Relaxed structures from a DFT study of the etch step (*N)2TiF2 + HF(g) + H2O(g) → (*N)TiF3 + *NH + H2O(g) (HF breaking the Ti-N back bond, with H2O as the proton's relay; once the site has reacted with 1 HF; Ti in place of the reacting Si atom; the site also has a dative bond to *NH2) on β-Si3N4(0001) with 6.0 NH2 and 6.0 NH per nm²

They can include metastable forms and reference structures, such as a clean host or a free molecule. Learned potentials proposed many of the starting structures, and made any amorphous part.

A slab (FH43N68Si44Ti), relaxed in r2SCAN+rVV10 with the first 60 atoms held:
157
Lattice="13.1581 0 0 -6.5791 11.3953 0 0 0 22.5" pbc="T T F"
H 10.907 0.976 6
H 6.859 1.361 6
H 1.971 1.461 6
H 4.328 4.775 6
H 0.28 5.159 6
H 8.55 5.26 6
H -2.251 8.573 6
H 6.859 8.958 6
H 1.971 9.058 6
H 4.546 1.866 6.36
H -0.657 2.727 6.36
H 9.269 3.005 6.359
H -2.033 5.664 6.36
H 5.922 6.525 6.36
H 2.689 6.803 6.359
H 4.546 9.463 6.36
H -0.657 10.323 6.36
H -3.89 10.602 6.359
N 8.772 0 7.197
Si 10.487 0.212 7.197
Si 7.731 1.379 7.197
Si 1.52 2.207 7.197
N -0.203 2.392 7.197
N 4.609 2.426 7.197
N 8.752 2.779 7.197
N 2.193 3.798 7.197
Si 3.908 4.011 7.197
Si 1.152 5.177 7.197
Si 8.099 6.006 7.197
N -1.97 6.225 7.197
N 6.376 6.191 7.197
N 2.173 6.577 7.197
N -4.386 7.597 7.197
Si -2.672 7.809 7.197
Si 7.731 8.975 7.197
Si 1.52 9.804 7.197
N -0.203 9.989 7.197
N 4.609 10.023 7.197
N -4.406 10.375 7.197
N 4.386 0 8.649
N 10.985 1.02 8.649
N 1.97 1.372 8.649
N 6.783 1.406 8.649
Si 5.059 1.591 8.649
Si -1.152 2.42 8.649
Si 9.251 3.586 8.649
N -2.193 3.799 8.649
N 4.406 4.818 8.649
N 0.203 5.205 8.649
N 8.549 5.171 8.649
Si -1.52 5.389 8.649
Si 5.427 6.218 8.649
Si 2.672 7.384 8.649
N 4.386 7.597 8.649
N -2.173 8.617 8.649
N 1.97 8.969 8.649
N 6.782 9.003 8.649
Si 5.059 9.188 8.649
Si -1.152 10.017 8.649
Si -3.908 11.183 8.649
N 8.77 0.012 10.135
Si 10.494 0.207 10.106
Si 7.733 1.401 10.108
Si 1.511 2.216 10.093
N -0.217 2.395 10.102
N 4.613 2.412 10.099
N 8.758 2.8 10.101
N 2.196 3.807 10.133
Si 3.914 4.002 10.106
Si 1.158 5.193 10.107
Si 8.084 5.999 10.103
N -1.96 6.21 10.095
N 6.359 6.187 10.096
N 2.18 6.597 10.099
N 8.771 7.585 10.129
Si -2.668 7.794 10.1
Si 7.735 8.968 10.098
Si 1.513 9.813 10.099
N -0.212 9.985 10.091
N 4.614 10.014 10.094
N -4.378 10.345 10.075
N 2 1.331 11.465
Si -3.892 11.161 11.515
N 10.992 1.008 11.564
N 6.781 1.437 11.568
Si 5.054 1.569 11.553
Si -1.145 2.406 11.578
Si 9.256 3.609 11.562
N 4.42 4.796 11.568
N 0.218 5.223 11.565
N 8.538 5.182 11.562
Si -1.502 5.391 11.562
Si 5.418 6.211 11.559
Si 2.666 7.415 11.557
N 4.387 7.601 11.648
N -2.173 8.6 11.552
N 1.961 8.99 11.554
N 6.797 9.024 11.554
Si 5.077 9.19 11.556
Si -1.151 9.988 11.55
N -2.18 11.37 11.635
N -2.181 3.799 11.66
N 4.428 2.404 12.923
N 8.754 2.737 12.945
N 6.43 6.239 12.935
N -2.023 6.265 12.935
N 2.152 6.571 12.949
N -0.151 10.004 12.935
N 4.562 10.057 12.936
N -4.451 10.402 12.946
Si 10.474 0.232 13.026
Si 7.725 1.376 13.021
N -0.142 2.375 12.98
Si 3.904 4.044 13.043
Si 1.132 5.197 13.04
Si 8.126 6.038 13.016
Si -2.681 7.84 13.024
Si 7.717 9.001 13.027
Si 1.543 9.811 13.023
N 8.764 0.011 13.186
Ti 1.71 2.053 13.192
N 2.21 3.882 13.235
N -4.387 7.636 13.176
H 9.513 2.681 13.624
H -2.423 5.635 13.628
H 2.903 6.536 13.637
H 6.09 6.92 13.614
H 4.177 9.422 13.634
H -0.539 10.625 13.641
H -0.474 3.056 13.67
H -3.767 10.449 13.697
H 4.506 1.86 13.774
N 10.899 1.123 14.443
N 6.719 1.359 14.438
N 0.125 5.112 14.438
N 8.688 5.212 14.426
N -2.235 8.731 14.433
N 6.721 8.912 14.436
N 2.101 8.999 14.442
N 4.439 4.87 14.451
H 11.877 1.298 14.621
H 8.401 4.252 14.554
H 5.411 5.119 14.552
H -0.548 5.846 14.596
H 1.775 8.058 14.609
H -1.254 8.874 14.619
H 6.094 9.688 14.591
H 6.271 2.23 14.69
F 2.174 1.341 14.804
H 10.423 0.824 15.283
H 7.183 0.978 15.252
H 4.01 4.587 15.319
H 0.604 4.848 15.288
H 8.626 5.739 15.285
H -2.736 8.475 15.272
H 7.242 8.707 15.278
H 2.082 9.555 15.285

A slab (F2H44N68Si44Ti), relaxed in r2SCAN+rVV10 with the first 60 atoms held:
159
Lattice="13.1581 0 0 -6.5791 11.3953 0 0 0 22.5" pbc="T T F"
H 10.907 0.976 6
H 6.859 1.361 6
H 1.971 1.461 6
H 4.328 4.775 6
H 0.28 5.159 6
H 8.55 5.26 6
H -2.251 8.573 6
H 6.859 8.958 6
H 1.971 9.058 6
H 4.546 1.866 6.36
H -0.657 2.727 6.36
H 9.269 3.005 6.359
H -2.033 5.664 6.36
H 5.922 6.525 6.36
H 2.689 6.803 6.359
H 4.546 9.463 6.36
H -0.657 10.323 6.36
H -3.89 10.602 6.359
N 8.772 0 7.197
Si 10.487 0.212 7.197
Si 7.731 1.379 7.197
Si 1.52 2.207 7.197
N -0.203 2.392 7.197
N 4.609 2.426 7.197
N 8.752 2.779 7.197
N 2.193 3.798 7.197
Si 3.908 4.011 7.197
Si 1.152 5.177 7.197
Si 8.099 6.006 7.197
N -1.97 6.225 7.197
N 6.376 6.191 7.197
N 2.173 6.577 7.197
N -4.386 7.597 7.197
Si -2.672 7.809 7.197
Si 7.731 8.975 7.197
Si 1.52 9.804 7.197
N -0.203 9.989 7.197
N 4.609 10.023 7.197
N -4.406 10.375 7.197
N 4.386 0 8.649
N 10.985 1.02 8.649
N 1.97 1.372 8.649
N 6.783 1.406 8.649
Si 5.059 1.591 8.649
Si -1.152 2.42 8.649
Si 9.251 3.586 8.649
N -2.193 3.799 8.649
N 4.406 4.818 8.649
N 0.203 5.205 8.649
N 8.549 5.171 8.649
Si -1.52 5.389 8.649
Si 5.427 6.218 8.649
Si 2.672 7.384 8.649
N 4.386 7.597 8.649
N -2.173 8.617 8.649
N 1.97 8.969 8.649
N 6.782 9.003 8.649
Si 5.059 9.188 8.649
Si -1.152 10.017 8.649
Si -3.908 11.183 8.649
Si 10.502 0.198 10.108
Si 7.744 1.383 10.096
Si 1.512 2.2 10.13
N -0.221 2.401 10.105
N 4.62 2.418 10.09
N 8.753 2.794 10.093
N 2.193 3.791 10.139
Si 3.911 4.001 10.104
Si 1.158 5.179 10.104
Si 8.075 6.007 10.1
N -1.951 6.226 10.088
N 6.351 6.185 10.099
N 2.173 6.587 10.093
N 8.77 7.589 10.125
Si -2.67 7.804 10.1
Si 7.739 8.977 10.1
Si 1.51 9.802 10.103
N -0.213 9.988 10.092
N 4.625 10.011 10.097
N -4.379 10.36 10.083
N 2.204 11.393 10.129
N 6.81 1.408 11.548
Si 5.093 1.592 11.542
Si -1.214 2.443 11.518
Si 9.218 3.621 11.546
Si -1.507 5.405 11.547
Si -3.889 11.172 11.533
N 4.402 0.004 11.634
N 11.001 1 11.581
N 1.937 1.325 11.556
N 10.93 3.83 11.602
N 4.375 4.81 11.562
N 0.213 5.181 11.565
N 8.508 5.188 11.561
Si 5.402 6.199 11.562
Si 2.666 7.394 11.555
N 4.384 7.597 11.641
N -2.177 8.61 11.552
N 1.95 8.967 11.556
N 6.806 9.023 11.559
Si 5.086 9.176 11.553
Si -1.157 10.004 11.552
N 4.622 2.486 12.904
N 8.752 2.727 12.928
N 6.407 6.23 12.945
N -2.029 6.265 12.925
N 2.178 6.504 12.932
N -0.159 10.001 12.937
N 4.578 10.039 12.931
Si 10.463 0.188 13.037
Si 7.723 1.362 13.016
N -0.306 2.533 13.013
Si 3.87 4.009 13.028
Si 1.166 5.132 13.026
Si 8.103 6.038 13.019
Si -2.687 7.842 13.024
Si 7.724 9.001 13.035
Si 1.534 9.794 13.022
N -4.414 10.378 12.952
N 2.161 3.738 13.249
N -4.393 7.625 13.176
N 2.181 11.39 13.165
Ti 1.672 1.848 13.398
H -0.403 3.469 13.431
H -2.43 5.632 13.615
H 2.928 6.473 13.622
H 6.057 6.902 13.627
H -0.523 10.649 13.633
H 4.39 1.869 13.676
H -0.859 1.983 13.679
H 9.447 2.81 13.662
H 4.238 9.405 13.65
H -3.728 10.423 13.702
N 6.755 1.304 14.44
N 4.316 4.906 14.437
N 0.12 5.092 14.402
N 8.663 5.198 14.427
N -2.237 8.715 14.436
N 6.734 8.923 14.448
N 2.099 8.972 14.426
N 10.952 0.964 14.502
H -0.529 5.852 14.541
F 0.598 0.881 14.612
F 2.994 1.36 14.604
H 8.263 4.286 14.6
H 5.296 5.112 14.569
H 1.789 8.027 14.596
H -1.262 8.897 14.615
H 6.193 9.756 14.635
H 6.134 2.062 14.674
H 11.846 0.728 14.921
H 10.243 1.113 15.202
H 7.188 0.906 15.26
H 3.89 4.566 15.288
H 0.543 4.78 15.264
H 8.642 5.759 15.268
H -2.744 8.493 15.279
H 7.272 8.685 15.272
H 2.135 9.518 15.275

A slab (F2H44N68Si44Ti), relaxed in r2SCAN+rVV10 with the first 60 atoms held:
159
Lattice="13.1581 0 0 -6.5791 11.3953 0 0 0 22.5" pbc="T T F"
H 10.907 0.976 6
H 6.859 1.361 6
H 1.971 1.461 6
H 4.328 4.775 6
H 0.28 5.159 6
H 8.55 5.26 6
H -2.251 8.573 6
H 6.859 8.958 6
H 1.971 9.058 6
H 4.546 1.866 6.36
H -0.657 2.727 6.36
H 9.269 3.005 6.359
H -2.033 5.664 6.36
H 5.922 6.525 6.36
H 2.689 6.803 6.359
H 4.546 9.463 6.36
H -0.657 10.323 6.36
H -3.89 10.602 6.359
N 8.772 0 7.197
Si 10.487 0.212 7.197
Si 7.731 1.379 7.197
Si 1.52 2.207 7.197
N -0.203 2.392 7.197
N 4.609 2.426 7.197
N 8.752 2.779 7.197
N 2.193 3.798 7.197
Si 3.908 4.011 7.197
Si 1.152 5.177 7.197
Si 8.099 6.006 7.197
N -1.97 6.225 7.197
N 6.376 6.191 7.197
N 2.173 6.577 7.197
N -4.386 7.597 7.197
Si -2.672 7.809 7.197
Si 7.731 8.975 7.197
Si 1.52 9.804 7.197
N -0.203 9.989 7.197
N 4.609 10.023 7.197
N -4.406 10.375 7.197
N 4.386 0 8.649
N 10.985 1.02 8.649
N 1.97 1.372 8.649
N 6.783 1.406 8.649
Si 5.059 1.591 8.649
Si -1.152 2.42 8.649
Si 9.251 3.586 8.649
N -2.193 3.799 8.649
N 4.406 4.818 8.649
N 0.203 5.205 8.649
N 8.549 5.171 8.649
Si -1.52 5.389 8.649
Si 5.427 6.218 8.649
Si 2.672 7.384 8.649
N 4.386 7.597 8.649
N -2.173 8.617 8.649
N 1.97 8.969 8.649
N 6.782 9.003 8.649
Si 5.059 9.188 8.649
Si -1.152 10.017 8.649
Si -3.908 11.183 8.649
Si 10.502 0.197 10.108
Si 7.744 1.382 10.096
Si 1.512 2.199 10.13
N -0.221 2.402 10.105
N 4.62 2.418 10.09
N 8.753 2.793 10.092
N 2.193 3.791 10.138
Si 3.911 4.001 10.104
Si 1.158 5.179 10.105
Si 8.075 6.007 10.1
N -1.951 6.226 10.088
N 6.351 6.185 10.099
N 2.173 6.587 10.093
N 8.77 7.59 10.125
Si -2.67 7.804 10.1
Si 7.738 8.977 10.1
Si 1.51 9.802 10.103
N -0.213 9.986 10.092
N 4.625 10.011 10.097
N -4.379 10.359 10.083
N 2.204 11.392 10.13
N 6.809 1.406 11.547
Si 5.093 1.592 11.541
Si -1.215 2.443 11.518
Si 9.217 3.621 11.547
Si -1.507 5.405 11.547
Si -3.889 11.172 11.533
N 4.402 0.004 11.633
N 11.001 1 11.581
N 1.937 1.324 11.555
N 10.929 3.83 11.602
N 4.376 4.81 11.562
N 0.213 5.181 11.565
N 8.508 5.188 11.561
Si 5.403 6.199 11.562
Si 2.668 7.394 11.554
N 4.385 7.597 11.642
N -2.178 8.61 11.552
N 1.951 8.967 11.556
N 6.806 9.024 11.559
Si 5.086 9.177 11.553
Si -1.157 10.004 11.553
N 4.627 2.487 12.904
N 8.747 2.728 12.928
N 6.407 6.228 12.946
N -2.028 6.265 12.925
N 2.18 6.504 12.931
N -0.159 10 12.937
N 4.576 10.04 12.931
Si 10.463 0.19 13.037
Si 7.721 1.36 13.017
N -0.307 2.537 13.013
Si 3.871 4.009 13.028
Si 1.167 5.132 13.026
Si 8.103 6.036 13.019
Si -2.687 7.842 13.024
Si 7.725 9 13.036
Si 1.534 9.793 13.022
N -4.411 10.376 12.952
N 2.162 3.737 13.249
N -4.393 7.624 13.178
N 2.181 11.389 13.167
Ti 1.671 1.847 13.398
H -0.402 3.475 13.427
H -2.43 5.632 13.616
H 2.929 6.472 13.622
H 6.057 6.899 13.628
H -0.523 10.647 13.634
H 4.393 1.869 13.676
H -0.861 1.993 13.682
H 9.444 2.806 13.66
H 4.237 9.406 13.65
H -3.722 10.417 13.7
N 6.752 1.301 14.44
N 4.316 4.905 14.438
N 0.122 5.094 14.402
N 8.666 5.197 14.428
N -2.237 8.716 14.435
N 6.733 8.924 14.448
N 2.098 8.97 14.427
N 10.949 0.973 14.499
H -0.528 5.853 14.538
F 0.594 0.874 14.603
F 2.991 1.368 14.607
H 8.266 4.286 14.603
H 5.296 5.112 14.568
H 1.789 8.025 14.593
H -1.262 8.897 14.615
H 6.193 9.758 14.634
H 6.134 2.063 14.672
H 11.846 0.74 14.913
H 10.24 1.094 15.205
H 7.188 0.911 15.261
H 3.892 4.564 15.289
H 0.544 4.783 15.265
H 8.65 5.759 15.267
H -2.743 8.491 15.279
H 7.271 8.688 15.272
H 2.127 9.514 15.277

A slab (F2H44N68Si44Ti), relaxed in r2SCAN+rVV10 with the first 60 atoms held:
159
Lattice="13.1581 0 0 -6.5791 11.3953 0 0 0 25" pbc="T T F"
H 10.907 0.976 6
H 6.859 1.361 6
H 1.971 1.461 6
H 4.328 4.775 6
H 0.28 5.159 6
H 8.55 5.26 6
H -2.251 8.573 6
H 6.859 8.958 6
H 1.971 9.058 6
H 4.546 1.866 6.36
H -0.657 2.727 6.36
H 9.269 3.005 6.359
H -2.033 5.664 6.36
H 5.922 6.525 6.36
H 2.689 6.803 6.359
H 4.546 9.463 6.36
H -0.657 10.323 6.36
H -3.89 10.602 6.359
N 8.772 0 7.197
Si 10.487 0.212 7.197
Si 7.731 1.379 7.197
Si 1.52 2.207 7.197
N -0.203 2.392 7.197
N 4.609 2.426 7.197
N 8.752 2.779 7.197
N 2.193 3.798 7.197
Si 3.908 4.011 7.197
Si 1.152 5.177 7.197
Si 8.099 6.006 7.197
N -1.97 6.225 7.197
N 6.376 6.191 7.197
N 2.173 6.577 7.197
N -4.386 7.597 7.197
Si -2.672 7.809 7.197
Si 7.731 8.975 7.197
Si 1.52 9.804 7.197
N -0.203 9.989 7.197
N 4.609 10.023 7.197
N -4.406 10.375 7.197
N 4.386 0 8.649
N 10.985 1.02 8.649
N 1.97 1.372 8.649
N 6.783 1.406 8.649
Si 5.059 1.591 8.649
Si -1.152 2.42 8.649
Si 9.251 3.586 8.649
N -2.193 3.799 8.649
N 4.406 4.818 8.649
N 0.203 5.205 8.649
N 8.549 5.171 8.649
Si -1.52 5.389 8.649
Si 5.427 6.218 8.649
Si 2.672 7.384 8.649
N 4.386 7.597 8.649
N -2.173 8.617 8.649
N 1.97 8.969 8.649
N 6.782 9.003 8.649
Si 5.059 9.188 8.649
Si -1.152 10.017 8.649
Si -3.908 11.183 8.649
Si 10.502 0.198 10.108
Si 7.744 1.382 10.096
Si 1.512 2.199 10.13
N -0.221 2.401 10.105
N 4.621 2.418 10.09
N 8.752 2.794 10.093
N 2.193 3.791 10.138
Si 3.911 4.001 10.104
Si 1.158 5.179 10.105
Si 8.075 6.007 10.1
N -1.951 6.226 10.088
N 6.351 6.185 10.099
N 2.172 6.588 10.093
N 8.77 7.589 10.125
Si -2.67 7.803 10.1
Si 7.739 8.977 10.1
Si 1.51 9.802 10.103
N -0.213 9.987 10.092
N 4.625 10.011 10.097
N -4.378 10.359 10.083
N 2.204 11.393 10.129
N 6.809 1.406 11.547
Si 5.093 1.592 11.541
Si -1.215 2.443 11.518
Si 9.217 3.621 11.546
Si -1.507 5.405 11.548
Si -3.888 11.172 11.532
N 4.402 0.004 11.633
N 11.001 1 11.581
N 1.937 1.324 11.555
N 10.929 3.83 11.602
N 4.376 4.81 11.562
N 0.214 5.181 11.565
N 8.508 5.188 11.561
Si 5.402 6.199 11.562
Si 2.667 7.394 11.555
N 4.385 7.597 11.641
N -2.178 8.61 11.552
N 1.951 8.967 11.556
N 6.806 9.024 11.559
Si 5.086 9.177 11.553
Si -1.157 10.004 11.552
N 4.627 2.488 12.904
N 8.748 2.728 12.928
N 6.407 6.229 12.945
N -2.028 6.265 12.925
N 2.179 6.504 12.932
N -0.159 10 12.937
N 4.577 10.04 12.931
Si 10.463 0.189 13.037
Si 7.722 1.36 13.017
N -0.307 2.535 13.013
Si 3.87 4.009 13.028
Si 1.167 5.132 13.026
Si 8.103 6.037 13.019
Si -2.687 7.842 13.023
Si 7.725 9.001 13.035
Si 1.534 9.794 13.022
N -4.411 10.377 12.952
N 2.162 3.737 13.249
N -4.393 7.624 13.177
N 2.181 11.39 13.166
Ti 1.671 1.847 13.398
H -0.403 3.473 13.428
H -2.429 5.633 13.616
H 2.928 6.473 13.623
H 6.057 6.901 13.627
H -0.524 10.646 13.634
H 4.396 1.87 13.676
H -0.861 1.99 13.681
H 9.444 2.808 13.661
H 4.237 9.405 13.65
H -3.721 10.417 13.7
N 6.753 1.302 14.441
N 4.316 4.905 14.437
N 0.123 5.093 14.402
N 8.665 5.197 14.427
N -2.238 8.716 14.436
N 6.733 8.924 14.448
N 2.099 8.971 14.427
N 10.95 0.969 14.5
H -0.526 5.853 14.542
F 0.595 0.873 14.603
F 2.992 1.37 14.608
H 8.266 4.285 14.599
H 5.296 5.113 14.567
H 1.789 8.025 14.594
H -1.262 8.895 14.616
H 6.194 9.758 14.635
H 6.137 2.064 14.675
H 11.846 0.734 14.916
H 10.241 1.105 15.203
H 7.187 0.906 15.261
H 3.892 4.565 15.29
H 0.545 4.78 15.264
H 8.641 5.758 15.268
H -2.745 8.491 15.278
H 7.272 8.687 15.272
H 2.129 9.515 15.276

A slab (F3H47N68OSi44Ti), relaxed in r2SCAN+rVV10 with the first 60 atoms held:
164
Lattice="13.1581 0 0 -6.5791 11.3953 0 0 0 25" pbc="T T F"
H 10.907 0.976 6
H 6.859 1.361 6
H 1.971 1.461 6
H 4.328 4.775 6
H 0.28 5.159 6
H 8.55 5.26 6
H -2.251 8.573 6
H 6.859 8.958 6
H 1.971 9.058 6
H 4.546 1.866 6.36
H -0.657 2.727 6.36
H 9.269 3.005 6.359
H -2.033 5.664 6.36
H 5.922 6.525 6.36
H 2.689 6.803 6.359
H 4.546 9.463 6.36
H -0.657 10.323 6.36
H -3.89 10.602 6.359
N 8.772 0 7.197
Si 10.487 0.212 7.197
Si 7.731 1.379 7.197
Si 1.52 2.207 7.197
N -0.203 2.392 7.197
N 4.609 2.426 7.197
N 8.752 2.779 7.197
N 2.193 3.798 7.197
Si 3.908 4.011 7.197
Si 1.152 5.177 7.197
Si 8.099 6.006 7.197
N -1.97 6.225 7.197
N 6.376 6.191 7.197
N 2.173 6.577 7.197
N -4.386 7.597 7.197
Si -2.672 7.809 7.197
Si 7.731 8.975 7.197
Si 1.52 9.804 7.197
N -0.203 9.989 7.197
N 4.609 10.023 7.197
N -4.406 10.375 7.197
N 4.386 0 8.649
N 10.985 1.02 8.649
N 1.97 1.372 8.649
N 6.783 1.406 8.649
Si 5.059 1.591 8.649
Si -1.152 2.42 8.649
Si 9.251 3.586 8.649
N -2.193 3.799 8.649
N 4.406 4.818 8.649
N 0.203 5.205 8.649
N 8.549 5.171 8.649
Si -1.52 5.389 8.649
Si 5.427 6.218 8.649
Si 2.672 7.384 8.649
N 4.386 7.597 8.649
N -2.173 8.617 8.649
N 1.97 8.969 8.649
N 6.782 9.003 8.649
Si 5.059 9.188 8.649
Si -1.152 10.017 8.649
Si -3.908 11.183 8.649
N 8.782 0 10.125
Si 10.501 0.2 10.11
Si 7.738 1.38 10.096
N -0.221 2.394 10.112
N 4.615 2.413 10.092
N 8.756 2.783 10.085
N 2.193 3.781 10.136
Si 3.907 3.998 10.097
Si 1.164 5.174 10.101
Si 8.082 6.008 10.097
N -1.957 6.222 10.087
N 6.361 6.195 10.09
N 2.178 6.586 10.092
N 8.772 7.593 10.127
Si -2.667 7.801 10.099
Si 7.74 8.981 10.094
Si 1.506 9.808 10.099
N -0.219 9.991 10.095
N 4.628 10.014 10.098
N -4.39 10.374 10.091
Si 1.513 2.182 10.155
N 6.796 1.404 11.545
Si 5.077 1.593 11.549
Si -1.206 2.432 11.531
Si 9.229 3.605 11.533
N 4.392 4.824 11.535
N 8.517 5.167 11.544
Si -1.498 5.394 11.538
Si 5.414 6.209 11.547
Si 2.668 7.41 11.544
N 1.951 8.979 11.547
N 6.796 8.995 11.549
N 11.005 0.993 11.589
N 1.916 1.338 11.619
N 10.938 3.821 11.592
N 0.22 5.198 11.555
N 4.387 7.599 11.641
N -2.175 8.598 11.556
Si 5.077 9.18 11.556
Si -1.169 10.005 11.556
Si -3.915 11.187 11.554
N 4.383 0.003 11.654
N 4.623 2.511 12.912
N 8.747 2.72 12.914
N -1.996 6.244 12.926
N 6.418 6.189 12.93
N 2.157 6.577 12.937
N -0.17 9.995 12.941
N 4.561 10.031 12.946
N -4.4 10.251 12.931
Si 10.454 0.19 13.044
Si 7.716 1.358 13.009
N -0.326 2.56 13.046
Si 3.908 4.057 13.007
Si 1.154 5.207 13.027
Si 8.108 5.966 13.019
Si -2.669 7.804 13.018
Si 7.725 8.866 13
Si 1.524 9.793 13.017
N 2.17 11.387 13.145
N 2.197 3.842 13.16
N 8.79 7.541 13.172
H -0.45 3.504 13.439
Ti 1.683 2.059 13.479
H -2.355 5.609 13.635
H 2.903 6.539 13.632
H 6.066 6.831 13.64
H 4.138 9.389 13.616
H -3.645 10.223 13.62
H -0.525 10.651 13.635
H 4.397 1.894 13.685
H -0.866 2 13.718
H 9.419 2.835 13.663
H -5.45 11.086 13.77
O 0.507 0.365 14.204
F 2.952 1.123 14.44
N 6.758 1.309 14.44
N 4.31 4.936 14.435
N 0.167 5.135 14.419
N 8.652 5.136 14.436
N -2.254 8.699 14.43
N 6.726 8.796 14.403
N 2.099 8.998 14.435
N 10.894 0.999 14.511
H 6.048 9.531 14.541
H 8.231 4.243 14.648
H 1.782 8.063 14.638
H -1.283 8.915 14.599
H 6.147 2.075 14.678
H 5.281 5.103 14.651
H -0.458 5.883 14.666
H 11.69 0.674 15.042
H 10.136 1.223 15.138
H 0.646 0.302 15.167
H 0.474 4.554 15.187
H 7.186 0.904 15.258
F 1.07 2.672 15.343
H 3.786 4.655 15.254
H 8.681 5.719 15.261
H -2.735 8.441 15.278
H 7.209 8.577 15.263
H 2.139 9.57 15.266
H 0.612 1.777 16.255
F 0.259 0.99 16.76

A slab (F3H47N68OSi44Ti), relaxed in r2SCAN+rVV10 with the first 60 atoms held:
164
Lattice="13.1581 0 0 -6.5791 11.3953 0 0 0 25" pbc="T T F"
H 10.907 0.976 6
H 6.859 1.361 6
H 1.971 1.461 6
H 4.328 4.775 6
H 0.28 5.159 6
H 8.55 5.26 6
H -2.251 8.573 6
H 6.859 8.958 6
H 1.971 9.058 6
H 4.546 1.866 6.36
H -0.657 2.727 6.36
H 9.269 3.005 6.359
H -2.033 5.664 6.36
H 5.922 6.525 6.36
H 2.689 6.803 6.359
H 4.546 9.463 6.36
H -0.657 10.323 6.36
H -3.89 10.602 6.359
N 8.772 0 7.197
Si 10.487 0.212 7.197
Si 7.731 1.379 7.197
Si 1.52 2.207 7.197
N -0.203 2.392 7.197
N 4.609 2.426 7.197
N 8.752 2.779 7.197
N 2.193 3.798 7.197
Si 3.908 4.011 7.197
Si 1.152 5.177 7.197
Si 8.099 6.006 7.197
N -1.97 6.225 7.197
N 6.376 6.191 7.197
N 2.173 6.577 7.197
N -4.386 7.597 7.197
Si -2.672 7.809 7.197
Si 7.731 8.975 7.197
Si 1.52 9.804 7.197
N -0.203 9.989 7.197
N 4.609 10.023 7.197
N -4.406 10.375 7.197
N 4.386 0 8.649
N 10.985 1.02 8.649
N 1.97 1.372 8.649
N 6.783 1.406 8.649
Si 5.059 1.591 8.649
Si -1.152 2.42 8.649
Si 9.251 3.586 8.649
N -2.193 3.799 8.649
N 4.406 4.818 8.649
N 0.203 5.205 8.649
N 8.549 5.171 8.649
Si -1.52 5.389 8.649
Si 5.427 6.218 8.649
Si 2.672 7.384 8.649
N 4.386 7.597 8.649
N -2.173 8.617 8.649
N 1.97 8.969 8.649
N 6.782 9.003 8.649
Si 5.059 9.188 8.649
Si -1.152 10.017 8.649
Si -3.908 11.183 8.649
N 8.781 0.002 10.128
Si 10.501 0.197 10.109
Si 7.742 1.387 10.099
Si 1.513 2.201 10.125
N -0.22 2.402 10.104
N 4.616 2.416 10.09
N 8.753 2.796 10.095
N 2.193 3.791 10.139
Si 3.911 4.002 10.106
Si 1.157 5.181 10.11
Si 8.074 6.007 10.101
N -1.952 6.224 10.088
N 6.35 6.183 10.1
N 2.175 6.588 10.095
N 8.769 7.589 10.125
Si -2.67 7.802 10.099
Si 7.738 8.976 10.101
Si 1.512 9.805 10.102
N -0.211 9.986 10.089
N 4.625 10.011 10.097
N -4.377 10.356 10.079
N 1.934 1.314 11.544
Si 5.085 1.585 11.539
Si -1.218 2.436 11.511
Si 9.219 3.624 11.548
Si -1.503 5.408 11.549
Si -1.152 9.997 11.55
Si -3.883 11.163 11.526
N 11.002 0.998 11.58
N 6.803 1.417 11.551
N 10.934 3.83 11.607
N 4.378 4.804 11.569
N 0.217 5.189 11.574
N 8.509 5.191 11.562
Si 5.402 6.199 11.565
Si 2.67 7.403 11.553
N 4.388 7.6 11.641
N -2.174 8.605 11.551
N 1.956 8.975 11.555
N 6.81 9.034 11.562
Si 5.088 9.182 11.557
N -2.173 11.391 11.624
N 4.555 2.456 12.896
N 8.744 2.734 12.928
N 6.41 6.235 12.946
N -2.032 6.264 12.925
N 2.175 6.527 12.931
N -0.154 10 12.935
N 4.577 10.045 12.934
Si 10.466 0.197 13.048
Si 7.722 1.364 13.019
N -0.299 2.557 13.011
Si 3.853 4.007 13.033
Si 8.106 6.04 13.022
Si -2.685 7.841 13.023
Si 7.73 9.008 13.039
Si 1.54 9.798 13.026
N -4.381 10.37 12.951
Si 1.165 5.163 13.054
N 8.761 0.002 13.164
N 2.142 3.753 13.246
N -4.391 7.628 13.177
H -0.412 3.518 13.322
Ti 1.677 1.854 13.37
H -2.411 5.636 13.631
H 2.898 6.531 13.648
H 6.066 6.917 13.622
H -0.524 10.637 13.637
H 4.409 1.857 13.7
H -0.871 2.05 13.705
H 9.417 2.848 13.677
H 4.244 9.411 13.657
H -3.664 10.363 13.674
N 6.743 1.319 14.438
N 4.341 4.881 14.436
N 8.666 5.202 14.43
N -2.233 8.719 14.433
N 6.737 8.931 14.446
N 2.099 8.987 14.436
F 0.61 0.789 14.471
N 10.976 0.973 14.491
H 5.317 5.131 14.51
N 0.261 5.297 14.511
H -0.395 6.066 14.54
H 8.248 4.304 14.63
H 1.772 8.056 14.647
H -1.256 8.892 14.612
H 6.194 9.762 14.639
H 6.16 2.107 14.675
F 2.933 1.526 14.759
H 11.872 0.772 14.921
H -0.123 4.517 15.032
H 10.316 1.319 15.167
H 7.178 0.927 15.26
H 3.976 4.554 15.32
H 8.69 5.771 15.265
H -2.729 8.477 15.279
H 7.263 8.68 15.273
H 2.185 9.552 15.268
H 1.83 4.054 15.807
H 2.294 2.595 15.983
F -0.638 2.985 16.247
H 0.323 3.015 16.419
O 1.818 3.318 16.439
